Relaxed crystal structures

Ru2Ge3 (Pbcn), relaxed in r2SCAN+rVV10:
{"group": "Pbcn", "cell": {"a": 11.425, "b": 9.226, "c": 5.71}, "sites": [["Ru", "8d", 0.2462, 0.1876, 0.241], ["Ru", "4c", 0, 0.574, 0.25], ["Ru", "4c", 0, 0.0433, 0.25], ["Ge", "8d", 0.4262, 0.2845, 0.4586], ["Ge", "8d", 0.3246, 0.4337, 0.0877], ["Ge", "8d", 0.1341, 0.3983, 0.4017]]}

Os2Ge3 (Pbcn), relaxed in r2SCAN+rVV10:
{"group": "Pbcn", "cell": {"a": 11.496, "b": 9.238, "c": 5.756}, "sites": [["Os", "8d", 0.2453, 0.1867, 0.241], ["Os", "4c", 0, 0.5753, 0.25], ["Os", "4c", 0, 0.0392, 0.25], ["Ge", "8d", 0.4264, 0.2881, 0.4561], ["Ge", "8d", 0.3211, 0.4345, 0.0911], ["Ge", "8d", 0.1317, 0.3951, 0.4004]]}

Ge2SeI2 (Cm), relaxed in r2SCAN+rVV10:
{"group": "Cm", "cell": {"a": 7.197, "b": 4.101, "c": 10.41, "beta": 103.65}, "sites": [["Se", "2a", 0, 0, 0], ["Ge", "2a", 0.4111, 0, 0.1525], ["Ge", "2a", 0.6437, 0, 0.8473], ["I", "2a", 0.7755, 0, 0.3321], ["I", "2a", 0.2199, 0, 0.6677]]}

GeSbSe2Br (R3m), relaxed in r2SCAN+rVV10:
{"group": "R3m", "cell": {"a": 3.934, "c": 30.692}, "sites": [["Se", "3a", 0, 0, 0], ["Sb", "3a", 0, 0, 0.385], ["Br", "3a", 0, 0, 0.7814], ["Ge", "3a", 0, 0, 0.5887], ["Se", "3a", 0, 0, 0.2136]]}

RuOsGe3 (Pbcn), relaxed in r2SCAN+rVV10:
{"group": "Pbcn", "cell": {"a": 11.459, "b": 9.215, "c": 5.741}, "sites": [["Os", "8d", 0.246, 0.1878, 0.2416], ["Ru", "4c", 0, 0.5759, 0.25], ["Ru", "4c", 0, 0.0424, 0.25], ["Ge", "8d", 0.4261, 0.2873, 0.4561], ["Ge", "8d", 0.323, 0.4355, 0.0897], ["Ge", "8d", 0.1323, 0.3978, 0.4013]]}

Os2SnGe2 (Pbcn), relaxed in r2SCAN+rVV10:
{"group": "Pbcn", "cell": {"a": 11.945, "b": 9.378, "c": 5.883}, "sites": [["Os", "8d", 0.2458, 0.1814, 0.2533], ["Os", "4c", 0, 0.5531, 0.25], ["Os", "4c", 0, 0.0295, 0.25], ["Sn", "8d", 0.4299, 0.2723, 0.4772], ["Ge", "8d", 0.326, 0.4303, 0.0982], ["Ge", "8d", 0.1433, 0.4031, 0.4163]]}

Ir2Ga2Ge (Pbcn), relaxed in r2SCAN+rVV10:
{"group": "Pbcn", "cell": {"a": 11.444, "b": 9.387, "c": 5.697}, "sites": [["Ir", "8d", 0.2469, 0.1896, 0.2364], ["Ir", "4c", 0, 0.5835, 0.25], ["Ir", "4c", 0, 0.0411, 0.25], ["Ge", "8d", 0.4234, 0.2889, 0.4574], ["Ga", "8d", 0.3177, 0.4365, 0.088], ["Ga", "8d", 0.1323, 0.3996, 0.3932]]}

RuOsGe2Si (Pbcn), relaxed in r2SCAN+rVV10:
{"group": "Pbcn", "cell": {"a": 11.382, "b": 9.074, "c": 5.685}, "sites": [["Os", "8d", 0.2451, 0.1838, 0.2463], ["Ru", "4c", 0, 0.5764, 0.25], ["Ru", "4c", 0, 0.0376, 0.25], ["Ge", "8d", 0.4258, 0.2893, 0.4548], ["Si", "8d", 0.3247, 0.4346, 0.0914], ["Ge", "8d", 0.1372, 0.4038, 0.4001]]}

RuOsGe3 (P-4c2), relaxed in r2SCAN+rVV10:
{"group": "P-4c2", "cell": {"a": 5.743, "c": 9.241}, "sites": [["Ru", "2b", 0.5, 0.5, 0.25], ["Ru", "2c", 0, 0, 0], ["Os", "4i", 0, 0.5, 0.1245], ["Ge", "4e", 0.1712, 0.1712, 0.25], ["Ge", "8j", 0.3491, 0.217, 0.5866]]}

RuOsGe3 (Pnc2), relaxed in r2SCAN+rVV10:
{"group": "Pnc2", "cell": {"a": 5.733, "b": 11.463, "c": 9.228}, "sites": [["Os", "2a", 0, 0, 0.5759], ["Os", "2a", 0, 0, 0.042], ["Os", "4c", 0.5092, 0.7538, 0.8143], ["Ru", "2b", 0.5, 0, 0.4266], ["Ru", "2b", 0.5, 0, 0.9593], ["Ru", "4c", 0.9914, 0.2455, 0.1887], ["Ge", "4c", 0.2083, 0.4258, 0.2877], ["Ge", "4c", 0.2932, 0.5732, 0.7154], ["Ge", "4c", 0.8406, 0.3219, 0.4353], ["Ge", "4c", 0.6616, 0.6759, 0.5672], ["Ge", "4c", 0.1508, 0.1328, 0.3975], ["Ge", "4c", 0.3485, 0.8666, 0.6036]]}
